Relaxed crystal structures

LaMgCo (Cmcm), relaxed in r2SCAN:
{"group": "Cmcm", "cell": {"a": 4.186, "b": 17.817, "c": 3.924}, "sites": [["La", "4c", 0, 0.0928, 0.25], ["Mg", "4c", 0, 0.2942, 0.25], ["Co", "4c", 0, 0.4686, 0.25]]}

Mg2TiH6 (P-3m1), relaxed in r2SCAN:
{"group": "P-3m1", "cell": {"a": 3.13, "c": 9.291}, "sites": [["Ti", "1a", 0, 0, 0], ["Mg", "2d", "1/3", "2/3", 0.2883], ["H", "2c", 0, 0, 0.2047], ["H", "2d", "1/3", "2/3", 0.0635], ["H", "2d", "1/3", "2/3", 0.6185]]}

Mg2ZrH6 (P-3m1), no spin, relaxed in r2SCAN:
{"group": "P-3m1", "cell": {"a": 3.324, "c": 8.37}, "sites": [["Zr", "1a", 0, 0, 0], ["Mg", "2d", "1/3", "2/3", 0.334], ["H", "2c", 0, 0, 0.2457], ["H", "2d", "1/3", "2/3", 0.0848], ["H", "2d", "1/3", "2/3", 0.582]]}

Mg3TiO3N (P4/mmm), relaxed in r2SCAN:
{"group": "P4/mmm", "cell": {"a": 2.962, "c": 8.595}, "sites": [["Ti", "1a", 0, 0, 0], ["N", "1c", 0.5, 0.5, 0], ["Mg", "2h", 0.5, 0.5, 0.2534], ["O", "2g", 0, 0, 0.2557], ["Mg", "1b", 0, 0, 0.5], ["O", "1d", 0.5, 0.5, 0.5]]}

Mg4Ti2O5N (P-3m1), relaxed in r2SCAN:
{"group": "P-3m1", "cell": {"a": 2.984, "c": 14.687}, "sites": [["N", "1a", 0, 0, 0], ["Ti", "2d", "1/3", "2/3", 0.0751], ["O", "2d", "2/3", "1/3", 0.1717], ["Mg", "2c", 0, 0, 0.2523], ["O", "2d", "1/3", "2/3", 0.3349], ["Mg", "2d", "2/3", "1/3", 0.4175], ["O", "1b", 0, 0, 0.5]]}

Mg8Ti2CO9 (R-3m), relaxed in r2SCAN:
{"group": "R-3m", "cell": {"a": 2.985, "c": 73.482}, "sites": [["C", "3a", 0, 0, 0], ["Ti", "6c", 0, 0, 0.349], ["O", "6c", 0, 0, 0.7017], ["Mg", "6c", 0, 0, 0.0512], ["O", "6c", 0, 0, 0.401], ["Mg", "6c", 0, 0, 0.7509], ["O", "6c", 0, 0, 0.1007], ["Mg", "6c", 0, 0, 0.4505], ["O", "6c", 0, 0, 0.8003], ["Mg", "6c", 0, 0, 0.1502], ["O", "3b", 0, 0, 0.5]]}

Mg3VO2N2 (R-3m), relaxed in r2SCAN:
{"group": "R-3m", "cell": {"a": 2.949, "c": 29.454}, "sites": [["V", "3a", 0, 0, 0], ["N", "6c", 0, 0, 0.3718], ["Mg", "6c", 0, 0, 0.7506], ["O", "6c", 0, 0, 0.1254], ["Mg", "3b", 0, 0, 0.5]]}

Mg4ScO5 (R-3m), relaxed in r2SCAN:
{"group": "R-3m", "cell": {"a": 3.005, "c": 74.198}, "sites": [["O", "3a", 0, 0, 0], ["Sc", "6c", 0, 0, 0.3504], ["O", "6c", 0, 0, 0.7032], ["Mg", "6c", 0, 0, 0.0526], ["O", "6c", 0, 0, 0.4022], ["Mg", "6c", 0, 0, 0.7518], ["O", "6c", 0, 0, 0.1015], ["Mg", "6c", 0, 0, 0.4511], ["O", "6c", 0, 0, 0.8007], ["Mg", "6c", 0, 0, 0.1504], ["O", "3b", 0, 0, 0.5]]}

Mg6Ti3C2O7 (P-3m1), relaxed in r2SCAN:
{"group": "P-3m1", "cell": {"a": 3.007, "c": 22.07}, "sites": [["Ti", "1a", 0, 0, 0], ["C", "2d", "1/3", "2/3", 0.0588], ["Ti", "2d", "2/3", "1/3", 0.1076], ["O", "2c", 0, 0, 0.1725], ["Mg", "2d", "1/3", "2/3", 0.226], ["O", "2d", "2/3", "1/3", 0.2809], ["Mg", "2c", 0, 0, 0.3356], ["O", "2d", "1/3", "2/3", 0.3904], ["Mg", "2d", "2/3", "1/3", 0.4452], ["O", "1b", 0, 0, 0.5]]}

Mg12Ti3CO13N (P3m1), relaxed in r2SCAN:
{"group": "P3m1", "cell": {"a": 2.986, "c": 36.639}, "sites": [["Ti", "1a", 0, 0, 0], ["C", "1b", "1/3", "2/3", 0.0344], ["Ti", "1c", "2/3", "1/3", 0.0647], ["O", "1a", 0, 0, 0.1038], ["Mg", "1b", "1/3", "2/3", 0.1361], ["O", "1c", "2/3", "1/3", 0.1693], ["Mg", "1a", 0, 0, 0.2023], ["O", "1b", "1/3", "2/3", 0.2354], ["Mg", "1c", "2/3", "1/3", 0.2684], ["O", "1a", 0, 0, 0.3016], ["Mg", "1b", "1/3", "2/3", 0.3346], ["O", "1c", "2/3", "1/3", 0.3677], ["Mg", "1a", 0, 0, 0.4007], ["O", "1b", "1/3", "2/3", 0.4339], ["Mg", "1c", "2/3", "1/3", 0.4669], ["O", "1a", 0, 0, 0.5], ["Mg", "1b", "1/3", "2/3", 0.533], ["O", "1c", "2/3", "1/3", 0.5662], ["Mg", "1a", 0, 0, 0.5992], ["O", "1b", "1/3", "2/3", 0.6323], ["Mg", "1c", "2/3", "1/3", 0.6653], ["O", "1a", 0, 0, 0.6985], ["Mg", "1b", "1/3", "2/3", 0.7315], ["O", "1c", "2/3", "1/3", 0.7647], ["Mg", "1a", 0, 0, 0.7976], ["O", "1b", "1/3", "2/3", 0.8308], ["Mg", "1c", "2/3", "1/3", 0.8638], ["O", "1a", 0, 0, 0.8962], ["Ti", "1b", "1/3", "2/3", 0.9351], ["N", "1c", "2/3", "1/3", 0.9646]]}

Mg15Ti2O14NF4 (P-3m1), relaxed in r2SCAN:
{"group": "P-3m1", "cell": {"a": 2.987, "c": 45.621}, "sites": [["N", "1a", 0, 0, 0], ["Ti", "2d", "1/3", "2/3", 0.0241], ["O", "2d", "2/3", "1/3", 0.0552], ["Mg", "2c", 0, 0, 0.0812], ["O", "2d", "1/3", "2/3", 0.1078], ["Mg", "2d", "2/3", "1/3", 0.1343], ["O", "2c", 0, 0, 0.1609], ["Mg", "2d", "1/3", "2/3", 0.1874], ["O", "2d", "2/3", "1/3", 0.214], ["Mg", "2c", 0, 0, 0.2406], ["O", "2d", "1/3", "2/3", 0.2671], ["Mg", "2d", "2/3", "1/3", 0.2937], ["O", "2c", 0, 0, 0.3203], ["Mg", "2d", "1/3", "2/3", 0.3468], ["O", "2d", "2/3", "1/3", 0.3734], ["Mg", "2c", 0, 0, 0.4], ["F", "2d", "1/3", "2/3", 0.421], ["F", "2d", "2/3", "1/3", 0.4789], ["Mg", "1b", 0, 0, 0.5]]}

Mg15Ti2O14NF4 (Pm), relaxed in r2SCAN:
{"group": "Pm", "cell": {"a": 5.152, "b": 2.979, "c": 45.818, "beta": 89.46}, "sites": [["N", "1a", -0.0059, 0, -0.0009], ["N", "1b", 0.4941, 0.5, -0.0009], ["Ti", "1a", 0.3252, 0, 0.0232], ["Ti", "1b", 0.8252, 0.5, 0.0232], ["O", "1a", 0.6559, 0, 0.0542], ["O", "1b", 0.1559, 0.5, 0.0542], ["Mg", "1a", -0.0129, 0, 0.0801], ["Mg", "1b", 0.4871, 0.5, 0.0801], ["O", "1a", 0.3181, 0, 0.1066], ["O", "1b", 0.8181, 0.5, 0.1066], ["Mg", "1a", 0.6491, 0, 0.133], ["Mg", "1b", 0.1492, 0.5, 0.133], ["O", "1a", -0.0197, 0, 0.1595], ["O", "1b", 0.4802, 0.5, 0.1595], ["Mg", "1a", 0.3112, 0, 0.186], ["Mg", "1b", 0.8113, 0.5, 0.186], ["O", "1a", 0.6423, 0, 0.2124], ["O", "1b", 0.1424, 0.5, 0.2125], ["Mg", "1a", -0.027, 0, 0.239], ["Mg", "1b", 0.4737, 0.5, 0.2389], ["O", "1a", 0.3052, 0, 0.2655], ["O", "1b", 0.8037, 0.5, 0.2654], ["Mg", "1a", 0.6339, 0, 0.2919], ["Mg", "1b", 0.1373, 0.5, 0.292], ["O", "1a", -0.0338, 0, 0.3177], ["O", "1b", 0.4669, 0.5, 0.3191], ["Mg", "1a", 0.2916, 0, 0.3466], ["Mg", "1b", 0.8035, 0.5, 0.3434], ["F", "1a", 0.6435, 0, 0.3675], ["O", "1b", 0.1083, 0.5, 0.3704], ["Mg", "1a", -0.0138, 0, 0.3984], ["F", "1a", 0.2976, 0, 0.4237], ["F", "1b", 0.7955, 0.5, 0.4188], ["Mg", "1b", 0.4808, 0.5, 0.4441], ["F", "1a", 0.6111, 0, 0.4679], ["F", "1b", 0.2149, 0.5, 0.4773], ["Mg", "1a", 0.3452, 0, 0.5011], ["F", "1a", 0.0306, 0, 0.5264], ["F", "1b", 0.5284, 0.5, 0.5214], ["Mg", "1b", 0.8398, 0.5, 0.5468], ["O", "1a", 0.7178, 0, 0.5748], ["F", "1b", 0.1825, 0.5, 0.5777], ["Mg", "1a", 0.0225, 0, 0.6018], ["Mg", "1b", 0.5344, 0.5, 0.5985], ["O", "1a", 0.3591, 0, 0.626], ["O", "1b", 0.8599, 0.5, 0.6275], ["Mg", "1a", 0.6887, 0, 0.6532], ["Mg", "1b", 0.1922, 0.5, 0.6533], ["O", "1a", 0.0224, 0, 0.6798], ["O", "1b", 0.5208, 0.5, 0.6797], ["Mg", "1a", 0.3523, 0, 0.7063], ["Mg", "1b", 0.853, 0.5, 0.7061], ["O", "1a", 0.6837, 0, 0.7327], ["O", "1b", 0.1837, 0.5, 0.7327], ["Mg", "1a", 0.0147, 0, 0.7592], ["Mg", "1b", 0.5148, 0.5, 0.7592], ["O", "1a", 0.3458, 0, 0.7857], ["O", "1b", 0.8458, 0.5, 0.7857], ["Mg", "1a", 0.6768, 0, 0.8121], ["Mg", "1b", 0.1769, 0.5, 0.8121], ["O", "1a", 0.0079, 0, 0.8386], ["O", "1b", 0.5079, 0.5, 0.8386], ["Mg", "1a", 0.339, 0, 0.8651], ["Mg", "1b", 0.839, 0.5, 0.8651], ["O", "1a", 0.6701, 0, 0.8916], ["O", "1b", 0.1701, 0.5, 0.8916], ["Mg", "1a", 0.0011, 0, 0.9181], ["Mg", "1b", 0.5011, 0.5, 0.9181], ["O", "1a", 0.3323, 0, 0.9439], ["O", "1b", 0.8323, 0.5, 0.9439], ["Ti", "1a", 0.663, 0, 0.975], ["Ti", "1b", 0.163, 0.5, 0.975]]}

Mg15Ti2O14NF4 (P2/m), relaxed in r2SCAN:
{"group": "P2/m", "cell": {"a": 5.16, "b": 2.972, "c": 45.713, "beta": 90.01}, "sites": [["N", "1a", 0, 0, 0], ["N", "1e", 0.5, 0.5, 0], ["Ti", "2m", 0.3328, 0, 0.0242], ["Ti", "2n", 0.8328, 0.5, 0.0242], ["O", "2m", 0.6664, 0, 0.0553], ["O", "2n", 0.1664, 0.5, 0.0553], ["Mg", "2m", -0.0003, 0, 0.0812], ["Mg", "2n", 0.4998, 0.5, 0.0812], ["O", "2m", 0.3333, 0, 0.1077], ["O", "2n", 0.8332, 0.5, 0.1077], ["Mg", "2m", 0.6667, 0, 0.1343], ["Mg", "2n", 0.1668, 0.5, 0.1343], ["O", "2m", 0.0002, 0, 0.1608], ["O", "2n", 0.5003, 0.5, 0.1609], ["Mg", "2m", 0.3334, 0, 0.1874], ["Mg", "2n", 0.834, 0.5, 0.1873], ["O", "2m", 0.668, 0, 0.214], ["O", "2n", 0.1664, 0.5, 0.2139], ["Mg", "2m", -0.0009, 0, 0.2404], ["Mg", "2n", 0.5025, 0.5, 0.2405], ["O", "2m", 0.3336, 0, 0.2663], ["O", "2n", 0.8346, 0.5, 0.2677], ["Mg", "2m", 0.6619, 0, 0.2953], ["Mg", "2n", 0.1734, 0.5, 0.292], ["F", "2m", 0.0154, 0, 0.3162], ["O", "2n", 0.4804, 0.5, 0.3191], ["Mg", "2m", 0.3614, 0, 0.3472], ["F", "2m", 0.6729, 0, 0.3728], ["F", "2n", 0.1727, 0.5, 0.3677], ["Mg", "2n", 0.8614, 0.5, 0.3933], ["O", "2m", 0.9801, 0, 0.4214], ["F", "2n", 0.5149, 0.5, 0.4242], ["Mg", "2m", 0.6723, 0, 0.4483], ["Mg", "2n", 0.1616, 0.5, 0.4452], ["O", "2m", 0.3347, 0, 0.4727], ["O", "2n", 0.832, 0.5, 0.4742], ["Mg", "1c", 0, 0, 0.5], ["Mg", "1h", 0.5, 0.5, 0.5]]}
